Relaxed surfaces of Re2Se3S (P-1)

Miller indices refer to the conventional cell with roughly a = 6.6 Å, b = 6.7 Å, c = 7.1 Å, alpha = 91.9°, beta = 104.0°, gamma = 118.8°. A slab's termination, or an adsorbate's site, needn't be the most stable one. Unless it was free, the lattice is the bulk crystal's, which may come from another functional.

A (001) slab (8 Re, 4 S and 12 Se atoms), relaxed in r2SCAN+rVV10:
24
Lattice="6.5605 0 0 -3.2302 5.8682 0 0 0 24.3132" pbc="T T F"
S 0.919 4.431 7.246
Se 4.094 4.155 7.292
Se -0.73 1.454 7.527
Se 2.398 1.269 7.713
Re -0.561 3.7 8.915
Re 4.317 0.112 8.991
Re 2.27 3.554 8.953
Re -2.643 5.835 9.028
Se 4.189 2.398 10.232
Se 0.754 2.209 10.412
S 2.439 5.106 10.697
Se -0.739 5.386 10.651
S -0.734 3.324 13.616
Se 2.444 3.045 13.662
Se 4.181 0.353 13.901
Se 0.746 0.164 14.081
Re 0.618 2.45 15.322
Re 4.348 2.595 15.286
Re 2.266 4.731 15.398
Re -0.565 4.876 15.36
Se 2.537 1.293 16.6
Se 5.665 1.108 16.786
Se 4.172 4.275 17.022
S 0.786 4 17.068
